Relaxed structures: amorphous Zr62Hf38 oxynitride with 20% N

A learned potential made each cell by melting and quenching, and DFT then relaxed it at 0 K.

A cell of the glass, with its volume free (Hf13N12O50Zr21), relaxed in r2SCAN+rVV10:
96
Lattice="10.7096 0 0 0 10.7096 0 0 0 10.7096" pbc="T T T"
O 4.177 6.646 0.187
O 9.432 5.352 0.381
Hf 10.699 7.097 0.537
O 1.601 8.239 0.474
N 3.223 3.778 0.789
O 6.167 5.22 0.772
O 1.352 1.12 0.948
Hf 2.562 10.015 0.916
O 9.335 2.384 1.018
O 6.884 9.474 0.964
O 9.901 10.419 0.975
Zr 7.033 7.051 1.359
O 8.983 7.856 1.398
N 4.392 9.162 1.368
N 6.511 2.143 1.571
Hf 4.328 5.222 1.838
Zr 5.656 0.156 2.045
O 3.685 0.89 1.955
Zr 2.407 2.421 2.118
Zr 9.453 4.204 2.145
O 0.732 3.873 2.223
Hf 9.528 0.906 2.546
O 0.323 6.672 2.456
O 7.946 5.615 2.708
O 5.503 6.842 2.778
O 2.134 9.36 2.923
N 2.98 6.274 3.054
N 7.636 0.467 3.215
Zr 3.877 8.159 3.212
O 5.479 4.226 3.274
Hf 6.877 2.475 3.566
O 8.952 2.778 3.617
Zr 1.406 5.142 3.685
Zr 9.446 7.275 3.669
O 7.496 7.949 3.691
O 2.837 3.524 3.836
O 5.45 9.677 3.796
N 0.427 1.162 3.854
O 9.97 5.189 3.946
O 9.784 9.346 3.985
Hf 6.561 5.84 4.323
N 5.238 1.629 4.51
Zr 1.08 10.073 4.507
Zr 7.709 9.763 4.597
Zr 4.508 3.493 5.068
O 6.773 3.903 5.245
O 3.727 8.481 5.337
O 2.641 0.354 5.444
O 8.185 6.33 5.436
Hf 10.306 2.249 5.488
O 0.765 4.121 5.518
O 4.84 5.766 5.485
O 0.067 7.16 5.493
Hf 4.621 10.547 5.479
O 8.867 0.761 5.817
Hf 9.86 5.297 5.994
O 6.501 9.971 6.258
O 0.755 9.71 6.562
O 9.051 3.573 6.668
Zr 3.787 6.949 6.822
O 0.668 1.733 7
O 4.873 3.153 7.001
O 8.762 8.762 7.034
Zr 7.003 3.663 7.36
Hf 10.666 8.083 7.421
O 4.122 0.194 7.483
Hf 1.989 0.412 7.54
Zr 8.056 0.121 7.586
O 1.981 7.584 7.737
O 6.777 1.617 7.913
N 6.859 5.572 7.937
O 10.096 6.048 7.854
Zr 7.066 7.612 7.921
N 4.961 7.781 8.202
Zr 4.734 1.766 8.594
N 3.517 5.409 8.59
O 2.774 2.124 8.807
O 7.076 9.53 8.889
O 8.274 3.491 9.239
O 0.945 10.613 9.177
Hf 9.804 4.657 9.285
N 8.741 0.617 9.532
O 0.414 3.228 9.534
O 5.731 3.427 9.465
O 9.979 8.156 9.517
Zr 2.4 4.039 9.643
Hf 5.514 5.555 9.556
Zr 2.723 7.316 9.655
O 3.302 9.416 9.749
N 6.88 7.371 10.038
O 1.145 5.824 10.054
Zr 5.331 9.151 10.07
O 5.532 0.634 10.195
Zr 10.615 1.25 10.166
Zr 7.222 2.111 10.42
Zr 8.561 9.386 10.486

A cell of the glass, with its volume free (Hf14N14O53Zr23), relaxed in r2SCAN+rVV10:
104
Lattice="10.9451 0 0 0 10.9451 0 0 0 10.9451" pbc="T T T"
Zr 6.327 5.43 0.159
O 1.003 0.561 0.266
O 10.116 5.302 0.346
Hf 9.477 7.293 0.268
O 4.484 4.583 0.365
N 8.478 9.046 0.663
N 9.237 0.831 0.807
Zr 8.053 2.587 0.755
N 1.983 5.535 0.752
O 3.299 7.868 0.838
O 0.322 8.165 0.821
O 1.559 2.986 1.073
O 5.59 9.649 1.089
Zr 10.588 10.105 1.122
O 5.703 6.812 1.487
O 7.259 4.373 1.651
O 4.056 1.518 1.759
Zr 0.256 4.453 1.792
Zr 2.107 1.219 1.955
Zr 3.746 5.976 1.974
O 8.686 6.938 2.15
Zr 7.014 8.319 2.068
Hf 5.629 0.398 2.205
O 9.54 3.217 2.244
O 1.628 10.161 2.22
O 7.07 1.87 2.548
O 7.205 10.127 3.061
O 5.113 4.434 3.187
O 10.042 10.334 3.161
Zr 9.674 1.492 3.333
O 2.533 4.779 3.361
O 10.931 5.635 3.35
N 0.776 1.755 3.511
Hf 2.764 9.176 3.484
Hf 7.045 3.653 3.631
N 3.53 7.226 3.65
O 4.372 10.409 3.55
O 1.004 8.03 3.998
Zr 9.032 6.635 4.105
N 6.82 7.636 4.132
Hf 1.695 6.183 4.627
O 3.465 1.819 4.696
Zr 3.943 3.821 4.695
Hf 10.889 9.504 4.805
N 8.675 2.383 4.905
N 8.035 5.044 4.862
Hf 7.214 9.548 4.959
O 6.316 0.568 5.065
Hf 4.981 7.359 5.122
O 9.178 8.45 5.081
N 2.175 10.184 5.238
Zr 1.419 1.34 5.444
O 5.987 3.24 5.388
Zr 4.439 0.25 5.732
O 4.803 5.412 5.712
O 10.589 6.097 5.687
O 5.332 9.262 5.805
O 10.64 0.242 5.888
O 2.336 4.654 5.944
Zr 9.555 4.075 6.082
O 0.248 2.892 6.173
N 3.006 7.331 6.34
O 8.247 10.509 6.408
Zr 7.577 1.491 6.485
Zr 6.579 4.911 6.649
O 0.277 8.697 6.9
O 2.591 2.065 7.108
O 5.867 6.965 7.126
Hf 2.301 8.984 7.196
O 8.026 3.457 7.4
O 5.717 1.409 7.507
O 8.261 6.028 7.515
Zr 10.145 6.975 7.528
O 3.577 10.552 7.536
Hf 1.44 3.778 7.585
Hf 9.857 10.319 7.759
N 10.563 4.762 7.955
Zr 3.928 6.365 8.012
O 8.818 8.54 8.096
O 5.398 4.389 8.25
O 0.831 0.178 8.334
N 8.717 0.883 8.629
Zr 7.061 7.623 8.661
Hf 2.66 0.866 8.892
O 2.548 5.062 8.865
N 2.912 7.996 8.999
Zr 5.785 2.498 9.144
O 1.34 2.626 9.347
Zr 9.07 4.683 9.366
O 10.814 7.093 9.433
O 6.389 9.391 9.459
O 3.915 2.336 9.721
O 5.268 6.938 9.664
Zr 10.561 1.347 9.907
O 10.064 10.125 9.903
O 7.209 3.727 10.083
N 7.933 6.394 10.097
O 3.495 10.555 10.206
Hf 7.937 10.61 10.303
O 9.654 3.06 10.366
Hf 4.475 8.897 10.414
Zr 2.713 3.881 10.6
Zr 1.689 7.218 10.563
O 6.592 1.234 10.812

A cell of the glass, with its volume free (Hf13N12O50Zr21), relaxed in r2SCAN+rVV10:
96
Lattice="10.6147 0 0 0 10.6147 0 0 0 10.6147" pbc="T T T"
Hf 3.096 6.878 0.113
Hf 6.162 5.775 0.205
Hf 7.646 10.608 0.166
Zr 4.987 1.951 0.366
N 0.616 1.89 0.531
Hf 4.743 9.549 0.539
N 8.287 1.921 0.835
Hf 1.444 3.675 0.784
Zr 9.16 5.526 0.963
O 4.958 7.534 1.01
O 7.752 7.035 1.056
O 1.026 9.885 1.221
O 6.021 0.248 1.347
O 3.294 0.44 1.435
O 10.459 7.162 1.4
N 8.952 9.665 1.485
Zr 10.13 0.842 1.874
O 5.015 5.241 2.001
O 2.616 6.749 2.097
O 5.403 2.526 2.334
O 0.204 4.658 2.275
N 7.962 4.59 2.364
Zr 7.509 2.715 2.622
O 2.395 3.437 2.664
Zr 8.209 8.401 2.941
O 4.159 9.127 2.951
Zr 2.316 10.179 3
Hf 0.876 6.529 3.08
Zr 4.712 7.068 3.13
O 1.032 1.132 3.319
O 9.354 2.091 3.344
Zr 4.257 3.819 3.379
O 6.752 6.969 3.516
Zr 0.558 3.184 3.897
O 1.325 8.395 3.944
O 9.492 6.906 3.998
O 6.809 9.677 3.982
Zr 7.919 5.403 4.299
O 9.333 9.502 4.341
O 3.989 5.607 4.424
O 6.455 3.746 4.501
O 1.349 5.274 4.64
O 3.192 0.329 4.713
O 9.42 4.066 4.905
Zr 4.945 9.874 5.006
O 4.779 7.892 5.122
O 3.83 2.974 5.251
Zr 0.013 8.464 5.57
Zr 7.839 10.27 5.689
O 0.925 2.546 5.806
N 6.09 0.956 6.013
Hf 2.753 5.679 6.109
O 7.282 6.037 6.165
O 9.202 1.037 6.341
Hf 5.728 3.006 6.279
Zr 2.714 1.496 6.483
O 1.083 9.843 6.594
Zr 9.596 3.029 6.651
O 1.16 7.137 6.832
Hf 5.602 6.991 6.867
N 6.466 9.071 6.891
O 9.169 9.069 6.921
O 4.78 4.909 7.026
O 3.695 10.083 7.071
O 3.58 7.198 7.298
O 7.549 3.513 7.395
O 9.972 4.857 7.466
O 2.153 4.572 7.627
O 4.287 2.282 7.68
Hf 2.354 8.69 7.935
Zr 10.307 0.27 8.014
Zr 8.116 5.566 8.125
Zr 5.427 0.112 8.17
O 1.643 1.35 8.212
Hf 7.743 8.529 8.509
O 9.591 2.181 8.593
Zr 0.71 5.664 8.73
N 6.619 6.82 8.66
Zr 3.959 4.125 8.951
O 9.421 7.068 8.997
O 1.072 9.802 9.247
O 6.677 1.336 9.29
N 9.118 9.938 9.417
Hf 7.922 2.854 9.628
O 1.36 7.379 9.619
N 4.156 0.439 9.75
O 4.496 5.974 9.655
N 6.315 9.398 9.715
O 3.409 8.629 9.782
N 7.939 4.849 10.038
N 5.67 3.666 10.057
O 2.33 5.063 10.125
Hf 2.118 0.721 10.289
O 10.558 4.608 10.277
O 3.088 2.726 10.449
Zr 10.398 8.709 10.585

A cell of the glass, with its volume free (Hf14N14O53Zr23), relaxed in r2SCAN+rVV10:
104
Lattice="10.8666 0 0 0 10.8666 0 0 0 10.8666" pbc="T T T"
N 5.666 4.916 0.024
O 7.783 3.402 0.056
O 2.457 7.108 0.117
Zr 9.453 7.409 0.182
N 9.37 1.159 0.317
Zr 7.254 1.353 0.282
O 3.325 9.697 0.495
O 2.989 4.662 0.688
O 1.105 0.7 0.814
N 0.021 3.513 1.042
O 7.014 8.149 1.037
Hf 3.108 0.864 1.089
Zr 10.301 10.418 1.187
Zr 6.689 6.13 1.313
N 5.358 1.863 1.352
O 8.791 5.797 1.357
Hf 5.113 9.026 1.411
Zr 8.983 3.566 1.649
Zr 4.625 3.75 1.633
O 4.752 6.941 1.67
Zr 1.377 7.925 1.666
Hf 1.567 4.34 2.13
N 10.08 8.35 2.107
O 0.585 6.103 2.194
O 2.743 2.458 2.381
O 6.639 10.167 2.401
O 7.855 1.911 2.484
N 6.062 4.731 2.724
O 4.159 10.712 2.681
O 1.326 9.752 2.776
O 9.893 0.299 3.165
Hf 5.907 1.06 3.18
O 2.702 7.683 3.223
O 3.368 4.692 3.319
Hf 9.547 6.768 3.308
O 7.463 6.835 3.422
O 9.166 4.557 3.552
O 5.063 8.49 3.617
Zr 4.323 6.4 3.685
Hf 7.045 8.884 4.007
Zr 3.116 9.553 4.049
O 1.049 3.778 4.113
Zr 10.679 9.641 4.259
Zr 8.666 1.391 4.52
O 4.703 2.038 4.546
Hf 7.149 4.827 4.452
O 9.043 8.513 4.514
Zr 2.697 2.61 4.722
O 7.115 2.839 4.682
N 7.072 0.041 4.845
O 2.332 0.606 4.775
O 0.149 6.664 4.775
O 5.555 5.746 5.219
Zr 10.482 4.587 5.36
O 1.408 9.139 5.525
O 9.843 2.701 5.708
O 3.321 6.814 5.714
O 9.831 10.848 5.741
O 8.568 5.665 5.775
O 4.025 9.706 5.832
O 6.733 8.428 5.977
Zr 5.969 2.053 6.316
O 3.251 3.86 6.282
Zr 1.409 7.128 6.393
O 7.862 1.424 6.779
O 1.485 2.003 6.827
Hf 7.833 10.121 6.789
Zr 2.464 0.069 6.854
Zr 4.404 5.382 6.964
O 6.124 3.898 7.051
N 0.458 5.34 7.066
N 4.178 1.389 7.348
Hf 10.196 1.417 7.312
Zr 4.859 8.551 7.283
Zr 7.917 6.643 7.46
O 8.965 8.4 7.59
O 5.946 6.686 7.773
O 0.957 8.221 8.038
N 6.27 9.844 8.139
O 0.732 0.058 8.206
O 9.071 0.003 8.294
Hf 2.907 2.919 8.33
O 3.355 6.969 8.3
O 8.365 4.858 8.428
N 3.487 9.794 8.352
O 9.961 2.637 8.843
N 4.256 4.404 8.805
Zr 10.499 4.708 8.795
Hf 10.344 9.416 8.828
Zr 4.72 0.426 9.134
Zr 6.535 3.962 9.214
O 6.361 1.931 9.32
O 1.303 3.62 9.356
Zr 2.389 8.571 9.597
O 7.87 7.014 9.694
O 10.594 6.306 9.925
Hf 6.885 8.787 9.851
N 3.203 1.604 10.027
Hf 3.99 5.957 10.23
O 5.036 7.942 10.163
O 8.873 9.344 10.437
Hf 0.298 2.114 10.504
N 0.53 8.995 10.656
O 6.022 10.454 10.777

A cell of the glass, with its volume free (Hf13N12O50Zr21), relaxed in r2SCAN+rVV10:
96
Lattice="10.7704 0 0 0 10.7704 0 0 0 10.7704" pbc="T T T"
Zr 5.182 1.467 0.056
N 4.235 10.329 0.096
Hf 2.184 3.68 0.189
Zr 10.631 0.983 0.453
N 8.691 5.428 0.546
Hf 4.024 6.377 0.534
O 7.404 8.131 0.65
N 5.977 5.413 0.824
O 1.205 10.168 0.751
N 6.525 2.731 1.203
Zr 0.891 8.067 1.297
Zr 5.958 9.414 1.294
O 3.477 4.615 1.505
Zr 10.322 4.808 1.69
O 1.059 6.108 1.708
O 4.656 7.816 1.747
Hf 2.909 10.621 1.749
O 0.912 3.147 1.805
O 4.024 1.896 1.857
Zr 7.422 6.464 1.914
Zr 8.112 1.717 2.118
Hf 5.29 3.991 2.179
O 7.104 10.757 2.305
O 10.003 0.938 2.37
O 2.453 8.871 2.696
O 9.217 3.355 2.86
O 4.645 10.279 2.929
O 9.126 5.984 3.12
N 10.69 8.34 3.12
O 6.452 8.452 3.245
N 1.884 0.797 3.286
O 6.705 5.031 3.451
Zr 0.325 2.303 3.777
Zr 4.24 8.317 3.766
Zr 3.59 1.85 3.984
O 4.627 3.602 4.05
O 4.103 6.408 4.117
O 7.704 1.449 4.248
Zr 0.924 9.782 4.164
Hf 6.453 10.498 4.241
O 0.162 4.716 4.405
Zr 8.546 4.368 4.537
Zr 10.513 6.862 4.585
O 2.024 2.919 4.82
O 10.598 0.567 4.966
N 4.933 0.939 5.214
Zr 5.171 5.196 5.197
O 2.728 9.262 5.299
O 9.592 2.879 5.477
O 5.385 9.037 5.475
O 8.848 6.032 5.733
O 0.046 8.647 5.734
O 7.815 9.899 5.665
O 1.496 6.505 5.751
Zr 8.898 1.024 5.98
O 6.891 4.057 6
Zr 1.607 4.466 6.144
Zr 4.107 10.323 6.543
N 3.861 4.545 6.663
O 6.029 6.667 6.725
Hf 1.577 8.235 7
Hf 6.874 8.678 7.035
O 7.213 1.453 7.19
O 1.439 2.626 7.441
Zr 5.735 2.732 7.373
Zr 7.693 5.585 7.421
O 4.243 1.417 7.684
O 0.285 4.858 7.694
O 3.336 7.498 7.709
O 9.643 1.473 7.917
O 5.298 9.462 8.012
N 2.455 10.087 8.047
Zr 4.335 5.84 8.252
O 7.951 9.816 8.295
O 0.524 7.464 8.4
N 8.344 7.194 8.462
Hf 2.437 1.362 8.592
O 6.117 4.647 8.572
Hf 10.562 3.097 8.712
O 8.801 4.382 8.721
Hf 8.023 0.957 9.186
O 6.397 2.31 9.339
Hf 10.169 6.129 9.261
Hf 3.683 8.908 9.393
O 4.971 7.286 9.721
O 3.152 5.165 9.754
Hf 8.573 8.717 9.917
N 1.11 2.052 10.005
O 3.625 2.48 9.986
O 9.525 10.459 10.174
O 0.39 4.597 10.327
Zr 7.376 4.089 10.439
O 6.797 10.757 10.546
N 8.96 2.293 10.666
O 10.157 7.709 10.676
O 2.595 7.827 10.743

A cell of the glass, with its volume free (Hf13N12O50Zr21), relaxed in r2SCAN+rVV10:
96
Lattice="10.5553 0 0 0 10.5553 0 0 0 10.5553" pbc="T T T"
O 1.473 4.768 0.188
O 9.007 4.282 0.255
O 4.243 4.86 0.299
O 7.745 9.674 0.394
Zr 6.766 2.557 0.49
Hf 4.298 10.329 0.751
O 7.089 7.286 0.932
O 10.514 9.284 0.896
Zr 9.286 0.541 1.03
Zr 1.257 6.742 1.079
N 0.344 1.953 1.313
O 5.04 2.304 1.522
O 4.359 8.437 1.488
O 6.414 4.457 1.644
O 8.226 2.191 1.989
Zr 9.664 3.691 2.017
O 5.934 10.511 2.07
O 3.156 0.384 2.22
Hf 4.382 4.329 2.269
O 2.831 5.909 2.347
Hf 7.136 8.818 2.314
O 2.609 3.38 2.642
O 1.679 8.137 2.605
O 0.188 5.557 2.668
O 8.675 10.2 2.833
Hf 1.592 1.601 2.987
O 8.817 7.682 2.978
Zr 3.732 7.704 3.235
Zr 10.483 9.018 3.22
Hf 4.834 1.183 3.262
O 8.471 4.659 3.358
N 4.932 5.779 3.829
O 5.816 8.461 3.799
N 0.271 2.998 3.933
Zr 1.687 4.821 3.885
N 5.128 3.084 3.967
N 0.584 0.21 4.091
Zr 6.709 4.379 4.268
Zr 9.348 6.268 4.34
O 3.075 1.338 4.49
O 2.502 6.567 4.927
O 3.494 9.169 4.908
Zr 9.609 1.78 4.983
O 5.511 0.694 5.141
N 10.517 8.037 5.115
O 7.771 2.85 5.335
O 0.307 5.278 5.433
O 7.631 6.046 5.369
Hf 5.557 9.274 5.644
O 2.848 4.03 5.704
Hf 1.949 10.359 5.73
Hf 4.261 2.449 5.792
Zr 4.301 5.809 5.797
O 7.566 8.828 6.103
O 5.665 4.3 6.314
O 10.378 0.233 6.442
Hf 1.17 6.873 6.55
N 5.307 7.399 6.645
O 10.206 2.629 6.671
Zr 9.457 8.992 6.717
N 2.495 1.479 6.921
Hf 1.419 3.464 7.12
Zr 7.243 6.815 7.251
O 7.893 1.085 7.376
Zr 7.097 3.064 7.356
N 1.746 8.812 7.394
O 3.046 6.353 7.453
O 9.504 7.071 7.476
O 5.217 2.087 7.561
O 8.356 4.555 7.601
O 4.834 9.917 7.566
O 0.929 5.326 7.994
Hf 3.871 8.144 8.24
Zr 9.881 1.249 8.353
Zr 3.747 1.067 8.537
O 7.1 8.481 8.636
O 2.802 3.509 8.654
N 9.566 9.589 8.809
Zr 7.14 10.495 8.926
O 0.148 3.112 8.963
Zr 9.67 5.105 9.079
O 7.768 6.218 9.253
O 4.866 6.658 9.255
O 1.066 0.728 9.363
Hf 2.965 5.489 9.399
Zr 1.077 9.219 9.432
O 6.476 3.785 9.462
O 3.336 9.709 9.579
N 8.378 1.453 9.894
O 5.64 0.754 9.96
N 2.237 7.377 9.956
Hf 8.532 8.004 10.061
O 10.121 6.795 10.316
O 3.248 1.576 10.433
Zr 1.597 2.683 10.387
Zr 6.193 5.655 10.504
